Relaxed structures: amorphous C55B45 at 2.106 g/cm³

A learned potential made each cell by melting and quenching, and DFT then relaxed it at 0 K.

A cell of the glass, at a fixed density (B44C54), relaxed in r2SCAN+rVV10:
98
Lattice="9.6061 0 0 0 9.6061 0 0 0 9.6061" pbc="T T T"
B 0.711 5.852 0.019
B 3.792 0.278 0.053
B 6.894 2.941 0.129
C 1.878 6.966 0.077
B 2.612 2.578 0.178
C 5.497 2.319 0.273
C 0.267 9.201 0.447
C 3.326 3.863 0.756
C 0.705 4.503 0.923
C 4.721 8.815 0.949
C 8.651 9.329 0.914
C 3.057 1.337 1.036
B 0.954 7.916 0.997
B 2.782 7.258 1.349
B 5.454 5.335 1.459
C 4.312 7.616 1.476
B 4.397 3.093 1.576
C 7.149 3.467 1.557
B 2.18 4.429 1.627
C 7.543 9.269 1.607
B 5.999 9.432 1.583
B 5.913 2.33 1.815
C 5.727 3.963 2.24
C 5.253 6.683 2.179
C 3.626 1.76 2.26
C 9.465 4.33 2.252
C 1.586 7.754 2.383
C 8.152 3.88 2.467
C 5.676 0.99 2.609
C 1.758 9.031 3.083
B 7.936 8.991 3.088
B 1.036 3.525 3.2
C 2.141 4.688 3.217
B 0.854 0.655 3.325
B 1.83 6.388 3.292
B 6.172 6.901 3.395
B 4.136 0.701 3.471
B 0.544 5.152 3.538
B 3.012 2.133 3.661
C 5.936 4.154 3.719
C 1.382 2.09 3.774
C 9.198 9.498 3.844
B 7.5 4.027 3.884
C 6.938 8.16 4.05
B 5.795 0.991 4.129
C 5.831 5.588 4.121
B 2.803 9.381 4.158
B 2.964 4.355 4.615
C 2.319 6.746 4.821
C 6.244 9.244 4.841
C 3.696 2.988 4.886
B 5.579 3.056 4.854
B 4.525 1.657 5.093
C 0.213 5.432 5.084
C 3.395 5.701 5.243
B 4.884 6.058 5.213
C 9.091 9.041 5.156
B 1.525 2.186 5.38
C 7.843 3.934 5.372
B 3.041 8.032 5.455
B 7.744 8.255 5.483
C 1.089 6.364 5.63
C 2.28 9.411 5.756
C 2.439 3.32 5.855
C 8.888 4.67 5.931
C 6.722 3.206 5.99
B 5.259 9.173 6.004
C 4.495 7.861 6.101
B 0.623 9.225 6.171
C 1.327 1.009 6.389
C 4.563 0.915 6.496
C 5.155 6.695 6.663
B 3.859 5.74 6.76
C 7.614 7.418 6.858
B 3.238 0.242 6.967
B 1.048 6.896 7.088
C 6.62 2.652 7.28
C 6.495 6.741 7.327
B 2.464 3.66 7.375
B 9.137 4.663 7.439
B 5.394 1.66 7.586
B 8.984 7.343 7.645
C 0.5 8.4 7.554
C 1.477 1.225 7.913
C 3.125 5.016 7.921
C 0.148 5.925 8.145
C 8.858 3.456 8.347
B 1.985 6.096 8.285
B 1.942 7.995 8.34
C 7.596 2.855 8.36
C 2.818 9.368 8.42
C 1.781 2.615 8.469
B 6.087 6.01 8.55
B 0.943 9.586 8.673
C 4.924 1.41 9.057
B 3.941 4.769 9.243
B 0.499 3.442 9.262
C 5.352 5.333 9.533

A cell of the glass, at a fixed density (B46C56), relaxed in r2SCAN+rVV10:
102
Lattice="9.7344 0 0 0 9.7344 0 0 0 9.7344" pbc="T T T"
C 2.656 0.008 0.223
B 2.266 1.762 0.223
C 9.582 5.179 0.23
C 5.146 8.446 0.253
C 7.231 2.359 0.457
C 9.313 7.896 0.474
B 0.011 9.328 0.621
C 3.3 2.972 0.705
B 7.074 0.844 0.943
C 4.7 2.47 1.136
B 8.372 4.902 1.138
B 7.532 3.499 1.529
B 0.84 1.97 1.575
B 8.407 7.519 1.642
C 5.486 7.935 1.638
B 2.542 0.147 1.786
C 9.672 0.604 1.824
C 2.603 3.765 1.837
C 7.693 6.139 1.775
B 6.25 6.565 1.904
B 4.872 1.096 2.015
B 5.409 3.543 2.097
C 6.374 0.71 2.341
C 1.32 3.297 2.302
B 6.667 8.912 2.282
C 1.276 0.613 2.504
C 3.277 4.774 2.632
C 4.754 4.828 2.598
C 3.839 0.048 2.708
B 4.514 8.3 2.802
C 8.09 8.436 2.84
C 6.79 3.329 2.932
B 8.646 0.118 2.959
B 7.074 1.783 3.308
C 7.144 6.082 3.324
C 0.731 3.899 3.445
B 5.46 5.933 3.517
C 2.618 5.524 3.732
B 1.261 1.207 3.922
B 5.481 3.932 3.922
B 2.446 3.864 4.019
B 7.175 4.547 3.995
B 7.527 7.518 3.958
C 8.315 1.157 4.144
B 1.152 5.229 4.051
C 4.636 7.243 4.06
B 3.681 0.425 4.275
B 9.458 3.21 4.365
C 9.671 1.661 4.623
C 3.285 2.693 4.636
C 4.685 2.754 4.649
B 3.3 6.688 4.596
C 2.521 1.345 4.843
B 5.568 1.467 5.017
B 5.447 8.343 4.976
C 8.333 3.983 5.133
C 4.89 0.069 5.178
C 0.366 5.879 5.212
C 7.174 1.577 5.251
C 7.149 8.236 5.285
B 7.732 0.041 5.468
C 8.872 5.309 5.737
C 0.979 6.934 5.894
C 2.476 7.157 5.887
C 0.204 1.093 6.039
B 1.829 0.93 6.238
C 7.76 2.852 6.165
C 8.965 0.055 6.36
B 5.974 7.543 6.452
C 8.001 5.978 6.621
B 7.784 7.605 6.74
B 4.977 9.147 6.675
C 6.825 5.243 6.946
C 5.656 6.035 6.908
B 2.734 8.344 6.915
B 9.029 2.123 6.969
B 3.067 6.099 7.078
B 6.724 3.696 7.152
B 0.442 7.644 7.158
C 4.439 5.471 7.326
C 8.986 8.683 7.365
C 2.422 0.19 7.464
B 6.251 8.619 7.687
C 3.751 9.16 7.714
C 1.964 5.82 8.099
C 4.518 4.279 8.218
C 5.644 3.418 8.289
C 0.996 6.798 8.293
C 9.442 1.984 8.47
C 1.808 0.438 8.822
B 0.257 0.567 8.883
C 1.993 4.646 8.88
B 8.752 8.983 8.999
B 3.308 3.942 9.133
B 8.281 2.275 9.242
C 6.264 8.775 9.183
B 3.889 9.013 9.293
B 0.14 6.645 9.527
B 0.749 2.637 9.617
C 0.801 4.234 9.555
B 5.757 2.675 9.664
C 7.402 9.421 9.687

A cell of the glass, at a fixed density (B44C54), relaxed in r2SCAN+rVV10:
98
Lattice="9.6061 0 0 0 9.6061 0 0 0 9.6061" pbc="T T T"
C 1.689 3.745 0.038
C 3.995 8.276 0.104
C 5.348 8.713 0.122
B 8.317 0.707 0.152
B 7.736 3.043 0.301
B 3.122 3.083 0.324
C 8.674 4.208 0.714
C 1.885 6.479 0.714
C 6.248 2.88 0.845
C 0.562 3.878 0.922
B 0.405 8.524 0.897
B 1.607 5.106 1.178
B 6.894 6.102 1.313
C 3.158 8.475 1.271
B 5.945 9.534 1.268
C 1.841 7.792 1.404
C 7.42 0.538 1.465
B 5.287 3.777 1.671
C 3.79 3.191 1.777
B 6.728 1.872 2.004
B 8.009 4.99 1.99
C 9.097 8.103 2.116
C 1.15 4.092 2.293
C 3.553 9.297 2.289
C 4.919 0.33 2.376
C 6.104 4.913 2.4
B 7.924 7.13 2.368
B 4.062 1.77 2.498
B 8.423 9.533 2.503
B 2.579 3.573 2.684
B 0.976 8.056 2.696
B 2.642 0.198 3.429
B 7.081 3.975 3.363
B 0.244 3.997 3.516
C 8.463 4.733 3.514
C 6.705 2.434 3.587
B 5.819 5.966 3.588
C 6.952 7.098 3.655
C 8.787 0.634 3.813
C 3.181 1.653 3.794
C 5.276 9.527 3.821
C 1.517 8.831 3.956
C 2.508 2.977 4.192
B 8.104 6.083 4.267
B 6.08 8.319 4.373
B 7.824 1.639 4.45
B 5.341 2.246 4.512
C 0.951 3.073 4.582
B 0.094 1.715 4.748
C 4.729 6.218 4.731
B 0.295 9.548 4.67
B 4.387 0.784 4.758
B 2.227 7.778 4.891
C 3.444 3.864 4.983
C 4.727 7.657 4.983
B 3.346 5.425 5.195
C 1.997 6.28 5.202
C 4.728 3.397 5.299
B 0.74 5.501 5.63
C 8.959 6.366 5.636
C 3.612 8.284 5.784
C 3.567 0.12 5.878
C 8.491 1.942 5.905
C 0.662 3.883 5.873
C 9.119 7.743 5.948
B 5.555 5.662 6.032
C 5.579 4.156 6.177
B 6.275 8.111 6.181
C 9.35 8.94 6.187
B 0.208 0.828 6.253
B 8.913 3.541 6.552
B 7.804 5.81 6.59
C 2.708 6.056 6.626
C 6.539 6.685 6.83
B 2.829 0.954 6.979
B 3.346 7.374 7.07
B 1.278 3.128 7.164
B 6.553 3.636 7.181
C 1.331 1.427 7.26
B 8.022 1.942 7.316
C 7.948 4.462 7.397
C 5.985 9.1 7.357
B 5.484 0.964 7.516
C 4.016 1.472 7.83
C 6.492 2.139 7.896
B 2.193 5.404 7.926
C 1.585 4.072 8.239
C 6.472 6.923 8.319
B 0.836 0.785 8.526
C 6.018 8.316 8.499
C 3.384 7.52 8.624
C 7.95 1.916 8.786
C 4.061 2.399 8.861
B 7.935 4.931 8.921
C 2.518 6.481 9.056
B 5.576 2.508 9.158
C 6.926 6.074 9.333
C 0.13 0.09 9.575

A cell of the glass, at a fixed density (B46C56), relaxed in r2SCAN+rVV10:
102
Lattice="9.7344 0 0 0 9.7344 0 0 0 9.7344" pbc="T T T"
B 7.865 4.417 0.233
C 8.828 5.655 0.227
C 4.322 5.878 0.25
B 2.427 0.496 0.428
C 2.054 4.28 0.448
C 7.302 5.801 0.418
C 3.281 1.76 0.472
C 7.281 3.027 0.521
B 2.463 2.918 1.095
C 1.94 7.991 1.219
C 4.926 5.538 1.447
C 7.864 2.189 1.491
B 6.455 5.761 1.632
B 9.619 5.827 1.569
B 1.504 5.131 1.704
C 1.985 9.348 1.824
B 4.189 1.647 1.919
C 7.189 0.998 2.043
C 9.139 2.747 1.98
B 1.293 6.89 1.954
B 0.458 0.264 2.091
C 9.04 8.988 2.247
C 0.457 1.848 2.266
B 5.689 1.025 2.423
C 7.69 9.425 2.436
B 9.555 4.336 2.511
B 9.46 7.475 2.493
B 3.235 0.269 2.616
C 1.806 2.618 2.592
B 4.225 4.965 2.707
C 2.65 5.204 3.035
C 7.171 5.96 3.01
C 8.679 6.094 2.968
C 6.544 8.579 3
B 3.033 1.87 3.207
C 5.45 9.454 3.245
B 1.613 4.081 3.315
C 6.322 7.181 3.329
C 1.061 7.401 3.533
B 1.171 8.978 3.515
B 4.646 2.617 3.589
B 2.502 6.675 3.587
C 5.248 4.069 3.689
B 0.53 2.447 3.836
B 6.72 4.632 3.849
C 5.051 6.74 3.841
B 4.114 9.009 3.781
C 0.238 3.948 3.998
C 3.836 7.535 3.98
B 9.464 6.716 4.226
B 2.953 0.513 4.306
B 4.862 5.359 4.594
C 3.772 1.912 4.66
C 1.481 0.078 4.783
B 0.428 1.287 5.019
C 7.771 4.386 5.012
C 9.134 4.251 5.125
B 3.446 7.149 5.565
C 8.996 7.069 5.644
C 3.899 5.654 5.789
B 1.438 8.66 5.844
C 8.986 1.374 5.975
B 3.79 1.518 6.027
C 7.163 5.015 6.177
C 0.113 8.022 6.301
B 0.142 3.83 6.461
B 7.878 6.394 6.482
C 2.762 8.148 6.51
C 0.286 2.275 6.575
B 7.779 0.874 6.774
C 3.671 4.718 6.813
C 6.326 1.338 6.964
C 6.33 4.286 7.006
B 2.367 4.055 7.194
C 5.367 0.361 7.276
B 6.039 2.798 7.289
C 9.607 8.989 7.304
C 3.963 0.827 7.351
C 1.187 1.73 7.534
C 0.916 4.699 7.524
C 8.201 9.305 7.49
B 2.879 9.422 7.467
B 4.95 4.237 7.588
B 5.719 8.599 7.621
C 7.266 8.305 7.68
B 3.114 7.461 7.843
B 1.027 0.229 7.881
C 2.246 2.655 7.989
C 7.742 6.915 7.979
C 0.815 6.035 8.075
C 4.642 7.569 8.158
B 3.634 2.096 8.647
C 4.921 3.026 8.567
B 9.112 6.388 8.587
C 2.056 6.571 8.665
B 1.532 3.842 8.792
B 6.657 6.361 8.936
C 2.033 9.365 8.919
C 5.145 6.605 9.004
B 6.035 2.929 9.466
B 1.994 7.943 9.456
B 2.84 5.541 9.596

A cell of the glass, at a fixed density (B44C54), relaxed in r2SCAN+rVV10:
98
Lattice="9.6061 0 0 0 9.6061 0 0 0 9.6061" pbc="T T T"
C 3.26 6.196 0.019
B 0.856 5.104 0.125
C 0.173 6.534 0.149
C 5.98 8.25 0.051
C 1.698 2.164 0.314
C 2.357 4.892 0.337
C 8.294 6.601 0.489
B 2.688 3.386 0.684
B 7.475 8.043 0.695
B 4.63 9.011 0.675
C 9.325 0.187 0.798
B 5.365 2.707 1.281
B 0.835 1.146 1.352
C 8.203 9.273 1.425
B 3.293 5.778 1.507
C 3.905 3.144 1.624
B 8.259 5.853 1.905
C 4.356 9.605 2.199
B 4.685 1.601 2.431
B 4.519 4.468 2.465
C 1.466 0.861 2.746
B 2.799 9.386 2.69
B 7.754 0.315 2.778
B 6.249 2.427 2.791
C 6.06 4.084 2.785
C 7.179 5.078 2.892
C 2.658 6.399 2.947
B 0.827 2.502 2.989
B 1.547 5.25 3.012
C 9.601 5.65 3.005
C 7.7 1.861 3.1
C 8.891 2.874 3.088
B 3.381 3.192 3.115
B 8.587 4.452 3.124
B 4.124 6.046 3.053
C 1.836 3.642 3.324
B 6.782 6.531 3.384
C 9.27 7.067 3.427
C 2.32 7.867 3.364
B 4.936 8.65 3.371
C 5.271 7.057 3.536
B 0.82 8.142 3.532
C 7.955 7.493 3.691
C 0.691 0.114 3.852
B 4.702 2.228 4.076
C 7.669 8.934 4.063
C 5.805 3.59 4.277
B 8.883 0.3 4.445
B 4.284 3.995 4.371
B 8.02 2.386 4.589
B 2.151 3.282 4.807
B 5.244 0.069 4.85
B 2.612 7.914 5.006
C 1.492 0.457 5.054
B 5.119 7.236 5.118
C 4.399 1.192 5.236
C 6.922 3.34 5.234
C 6.713 9.202 5.318
C 8.716 1.338 5.64
C 1.854 1.836 5.563
C 3.185 4.17 5.584
C 3.683 7.082 5.83
C 1.908 9.007 5.862
B 3.722 5.532 6.036
C 6.302 7.894 5.984
B 7.44 0.619 6.302
B 3.286 1.607 6.278
B 0.461 1.791 6.323
C 6.886 3.812 6.528
B 3.785 3.808 6.968
B 6.045 5 7.132
C 6.778 7.623 7.271
C 2.106 9.249 7.264
B 8.457 1.745 7.434
C 4.548 5.086 7.419
B 3.766 7.39 7.39
C 3.832 2.345 7.525
C 7.761 3.201 7.638
C 7.108 0.71 7.801
C 0.38 1.664 7.923
C 6.76 6.232 7.864
C 3.124 8.602 8.002
C 1.246 0.421 8.176
B 6.711 8.86 8.262
B 6.799 2.092 8.39
C 4.277 6.248 8.415
C 4.668 2.278 8.535
C 8.405 4.205 8.551
B 7.815 5.677 8.845
B 5.617 6.942 8.826
C 0.68 2.626 8.953
C 0.029 3.903 9.146
B 0.45 9.084 9.239
B 2.258 0.745 9.366
C 5.658 2.419 9.394
C 0.907 7.63 9.385
B 2.443 7.568 9.416
C 3.277 9.11 9.423

A cell of the glass, at a fixed density (B46C56), relaxed in r2SCAN+rVV10:
102
Lattice="9.7344 0 0 0 9.7344 0 0 0 9.7344" pbc="T T T"
C 5.149 2.693 0.046
B 8.543 0.826 0.321
C 1.346 5.488 0.257
B 6.723 6.091 0.333
B 1.913 7.994 0.4
C 3.104 0.261 0.5
C 5.273 5.344 0.608
C 4.247 9.084 0.795
B 5.697 9.682 0.91
B 4.141 2.534 1.236
B 7.282 8.378 1.199
B 9.66 3.295 1.342
C 3.178 1.339 1.452
C 7.131 6.922 1.504
C 1.296 5.402 1.736
C 8.34 1.307 1.789
B 3.788 8.068 1.913
C 2.169 7.951 1.997
B 5.085 4.756 2.144
C 8.566 2.583 2.184
C 0.605 4.331 2.256
C 6.449 9.357 2.252
C 4.084 3.58 2.405
B 6.122 6.425 2.583
B 1.922 6.534 2.614
C 2.498 1.022 2.658
B 7.589 0.434 2.846
C 4.752 7.327 2.884
B 1.827 9.234 2.878
B 5.774 8.453 3.324
C 6.095 5.048 3.42
C 8.437 3.102 3.573
C 2.634 1.994 3.72
C 3.472 3.216 3.653
B 0.101 3.941 3.671
B 7.376 4.239 4.019
C 2.473 6.299 4.137
B 4.037 6.963 4.267
C 0.96 8.828 4.339
C 7.899 0.505 4.443
B 1.155 7.163 4.362
B 8.988 9.038 4.48
B 2.29 4.797 4.586
B 8.402 1.952 4.712
C 9.531 6.598 4.687
B 5.298 5.389 4.841
C 8.498 7.621 4.842
C 5.947 8.423 4.932
B 2.081 0.01 4.96
C 1.913 1.592 4.989
C 0.947 4.105 4.992
B 3.814 3.989 5.111
B 6.586 0.048 5.315
B 7.013 7.256 5.301
C 4.426 8.136 5.304
C 3.595 9.367 5.345
B 0.731 2.576 5.427
B 9.372 5.187 5.4
B 3.546 5.757 5.422
C 7.67 4.652 5.543
B 0.283 7.934 5.653
C 4.196 0.74 5.904
B 3.162 1.868 5.931
C 6.555 5.772 5.856
C 9.06 2.305 6.123
C 5.613 0.849 6.444
B 7.882 3.386 6.504
C 3.31 3.217 6.551
B 1.894 3.876 6.64
B 4.193 7.704 6.818
B 5.858 2.325 6.891
C 4.708 3.476 6.935
C 0.028 5.39 6.938
C 3.268 6.424 6.956
C 0.577 7.752 7.221
B 6.324 5.512 7.414
C 9.302 6.644 7.486
B 8.673 1.959 7.58
C 0.921 4.542 7.573
C 7.205 2.539 7.737
B 1.894 6.876 7.746
C 5.081 4.563 7.837
B 5.733 9.727 7.859
C 4.966 8.394 7.991
B 4.162 5.782 8.064
C 0.027 8.865 8.089
C 8.23 7.112 8.184
C 7.042 6.341 8.528
B 5.698 7.133 8.56
C 8.52 8.477 8.571
B 0.721 0.284 8.868
C 9.532 1.696 8.986
B 6.308 1.989 9.016
B 0.858 4.296 9.09
C 6.466 0.426 9.31
C 1.714 6.663 9.326
B 5.228 4.145 9.365
B 4.403 7.968 9.433
C 4.55 6.434 9.474
C 0.243 2.939 9.64
C 7.815 9.24 9.634
C 2.001 9.484 9.58
